Relaxed structures from a DFT study of Al(N(CH3)2)3I adsorbed on Al-terminated θ-CuAl2(001)

They can include metastable forms and reference structures, such as a clean host or a free molecule. Learned potentials proposed many of the starting structures, and made any amorphous part.

A slab (Al81C6Cu30H18IN3), relaxed in rev-vdW-DF2 with the first 60 atoms held:
139
Lattice="13.5152 0 0 0 13.5152 0 0 0 25" pbc="T T F"
Al 2.275 0.068 6
Al 5.474 0.428 6
Al 13.447 2.275 6
Al 3.131 2.635 6
Al 7.681 2.771 6
Al 10.88 3.131 6
Al 5.338 4.978 6
Al 8.537 5.338 6
Al 13.087 5.474 6
Al 2.771 5.834 6
Al 10.744 7.681 6
Al 0.428 8.041 6
Al 4.978 8.177 6
Al 8.177 8.537 6
Al 2.635 10.384 6
Al 5.834 10.744 6
Al 10.384 10.88 6
Al 0.068 11.24 6
Al 8.041 13.087 6
Al 11.24 13.447 6
Cu 0 0 7.218
Cu 9.461 1.352 7.218
Cu 5.406 2.703 7.218
Cu 1.352 4.055 7.218
Cu 10.812 5.406 7.218
Cu 6.758 6.758 7.218
Cu 2.703 8.109 7.218
Cu 12.164 9.461 7.218
Cu 8.109 10.812 7.218
Cu 4.055 12.164 7.218
Al 3.987 0.924 8.435
Al 7.186 1.284 8.435
Al 11.736 1.419 8.435
Al 1.419 1.779 8.435
Al 9.393 3.627 8.435
Al 12.591 3.987 8.435
Al 3.627 4.122 8.435
Al 6.826 4.482 8.435
Al 1.284 6.33 8.435
Al 4.482 6.69 8.435
Al 9.033 6.826 8.435
Al 12.232 7.186 8.435
Al 6.69 9.033 8.435
Al 9.889 9.393 8.435
Al 0.924 9.529 8.435
Al 4.122 9.889 8.435
Al 12.096 11.736 8.435
Al 1.779 12.096 8.435
Al 6.33 12.232 8.435
Al 9.529 12.591 8.435
Cu 0 0 9.653
Cu 9.461 1.352 9.653
Cu 5.406 2.703 9.653
Cu 1.352 4.055 9.653
Cu 10.812 5.406 9.653
Cu 6.758 6.758 9.653
Cu 2.703 8.109 9.653
Cu 12.164 9.461 9.653
Cu 8.109 10.812 9.653
Cu 4.055 12.164 9.653
Al 2.278 0.086 10.804
Al 5.482 0.424 10.809
Al 13.368 2.302 10.8
Al 3.123 2.618 10.796
Al 7.714 2.792 10.784
Al 5.346 4.975 10.832
Al 8.552 5.305 10.79
Al 2.806 5.816 10.787
Al 10.717 7.676 10.793
Al 0.419 7.981 10.774
Al 4.991 8.19 10.806
Al 8.193 8.53 10.799
Al 2.624 10.391 10.809
Al 5.824 10.729 10.809
Al 10.405 10.938 10.773
Al 0.097 11.237 10.79
Al 8.017 13.109 10.791
Al 10.866 3.135 10.874
Al 13.063 5.415 10.861
Al 11.255 13.513 10.864
Cu 13.494 0.016 12.124
Cu 5.415 2.71 12.117
Cu 1.324 4.054 12.12
Cu 6.763 6.736 12.121
Cu 2.72 8.117 12.109
Cu 12.165 9.458 12.096
Cu 8.095 10.803 12.108
Cu 4.052 12.169 12.127
Cu 9.51 1.38 12.19
Cu 10.833 5.357 12.194
Al 7.179 1.242 13.031
Al 1.45 1.773 13.005
Al 7.057 4.402 12.983
Al 1.275 6.356 13.029
Al 9.052 6.882 13.031
Al 12.311 7.191 12.998
Al 12.053 11.726 13.027
Al 9.569 12.548 13.001
Al 3.938 0.95 13.08
Al 3.629 4.152 13.07
Al 4.468 6.634 13.072
Al 6.661 9.019 13.082
Al 9.883 9.368 13.059
Al 0.933 9.557 13.058
Al 4.181 9.876 13.075
Al 1.759 12.051 13.066
Al 6.345 12.281 13.074
Al 11.774 1.36 13.379
Al 9.578 3.562 13.413
Al 12.665 4.029 13.386
H 0.407 1.147 15.447
N 11.776 1.075 15.451
H 8.637 1.649 15.507
H 1.002 2.938 15.469
N 9.67 3.526 15.474
N 12.822 4.257 15.458
H 9.938 5.653 15.524
H 9.805 0.241 15.574
H 11.717 6.091 15.562
H 1.385 4.651 15.672
H 13.229 13.051 15.652
H 7.621 3.069 15.801
H 8.28 5.097 15.808
C 13.104 0.597 15.928
C 0.66 3.866 15.944
H 13.448 6.243 15.882
H 11.119 12.615 15.876
C 10.786 0.135 16.049
C 8.609 2.623 16.007
Al 11.461 2.94 15.958
C 9.341 4.877 16.015
C 12.568 5.602 16.049
H 13.19 0.697 17.023
H 0.664 3.735 17.04
H 10.689 0.301 17.136
H 8.718 2.483 17.095
H 9.508 4.917 17.105
H 12.38 5.529 17.134
I 11.509 2.919 18.545

A slab (Al81C6Cu30H18IN3), relaxed in rev-vdW-DF2 with the first 60 atoms held:
139
Lattice="13.5152 0 0 0 13.5152 0 0 0 25" pbc="T T F"
Al 2.275 0.068 6
Al 5.474 0.428 6
Al 13.447 2.275 6
Al 3.131 2.635 6
Al 7.681 2.771 6
Al 10.88 3.131 6
Al 5.338 4.978 6
Al 8.537 5.338 6
Al 13.087 5.474 6
Al 2.771 5.834 6
Al 10.744 7.681 6
Al 0.428 8.041 6
Al 4.978 8.177 6
Al 8.177 8.537 6
Al 2.635 10.384 6
Al 5.834 10.744 6
Al 10.384 10.88 6
Al 0.068 11.24 6
Al 8.041 13.087 6
Al 11.24 13.447 6
Cu 0 0 7.218
Cu 9.461 1.352 7.218
Cu 5.406 2.703 7.218
Cu 1.352 4.055 7.218
Cu 10.812 5.406 7.218
Cu 6.758 6.758 7.218
Cu 2.703 8.109 7.218
Cu 12.164 9.461 7.218
Cu 8.109 10.812 7.218
Cu 4.055 12.164 7.218
Al 3.987 0.924 8.435
Al 7.186 1.284 8.435
Al 11.736 1.419 8.435
Al 1.419 1.779 8.435
Al 9.393 3.627 8.435
Al 12.591 3.987 8.435
Al 3.627 4.122 8.435
Al 6.826 4.482 8.435
Al 1.284 6.33 8.435
Al 4.482 6.69 8.435
Al 9.033 6.826 8.435
Al 12.232 7.186 8.435
Al 6.69 9.033 8.435
Al 9.889 9.393 8.435
Al 0.924 9.529 8.435
Al 4.122 9.889 8.435
Al 12.096 11.736 8.435
Al 1.779 12.096 8.435
Al 6.33 12.232 8.435
Al 9.529 12.591 8.435
Cu 0 0 9.653
Cu 9.461 1.352 9.653
Cu 5.406 2.703 9.653
Cu 1.352 4.055 9.653
Cu 10.812 5.406 9.653
Cu 6.758 6.758 9.653
Cu 2.703 8.109 9.653
Cu 12.164 9.461 9.653
Cu 8.109 10.812 9.653
Cu 4.055 12.164 9.653
Al 5.522 0.385 10.746
Al 0.106 11.247 10.742
Al 2.267 0.011 10.846
Al 13.416 2.276 10.799
Al 3.116 2.58 10.768
Al 7.692 2.776 10.836
Al 10.888 3.126 10.81
Al 5.32 4.984 10.796
Al 8.525 5.322 10.804
Al 13.084 5.499 10.797
Al 2.785 5.829 10.802
Al 10.715 7.697 10.801
Al 0.413 8.038 10.837
Al 4.974 8.243 10.77
Al 8.177 8.551 10.831
Al 2.653 10.388 10.789
Al 5.821 10.783 10.83
Al 10.375 10.899 10.813
Al 8.038 13.074 10.766
Al 11.235 13.43 10.817
Cu 9.452 1.35 12.129
Cu 5.45 2.692 12.113
Cu 1.352 4.058 12.11
Cu 10.802 5.41 12.116
Cu 6.745 6.781 12.12
Cu 2.657 8.119 12.118
Cu 12.172 9.476 12.129
Cu 8.039 10.844 12.175
Cu 4.03 12.097 12.178
Cu 0.039 13.481 12.178
Al 3.971 0.946 12.934
Al 7.117 0.974 12.948
Al 0.993 9.903 12.91
Al 1.485 1.793 13.01
Al 4.44 6.634 13.014
Al 6.45 9.107 12.955
Al 11.745 1.454 13.08
Al 9.338 3.647 13.079
Al 12.573 3.948 13.07
Al 3.651 4.127 13.059
Al 6.858 4.497 13.086
Al 1.2 6.333 13.059
Al 9.042 6.887 13.071
Al 12.241 7.184 13.087
Al 9.872 9.379 13.085
Al 12.019 11.757 13.056
Al 9.522 12.591 13.1
Al 3.892 9.805 13.381
Al 6.113 12.031 13.485
Al 1.955 12.391 13.514
H 1.525 9.489 15.398
N 3.665 9.61 15.45
H 5.187 0.662 15.462
N 5.695 12.091 15.544
H 2.357 7.941 15.579
N 2.285 12.529 15.568
H 3.295 0.913 15.657
H 4.491 7.667 15.707
H 5.701 8.956 15.65
H 6.912 10.337 15.798
H 0.691 11.093 15.765
H 6.864 0.326 15.903
H 1.547 0.987 15.899
C 2.376 9 15.884
C 4.703 8.705 16.021
Al 3.886 11.443 16.012
H 7.753 11.876 16.03
H 0.23 12.778 16.048
C 5.826 13.496 16.038
C 2.45 0.393 16.12
C 6.805 11.343 16.217
C 1.025 12.033 16.215
H 2.262 9.062 16.98
H 5.568 0.045 17.11
H 4.693 8.748 17.124
H 2.59 0.355 17.214
H 6.645 11.277 17.305
H 1.164 11.898 17.299
I 3.874 11.392 18.599
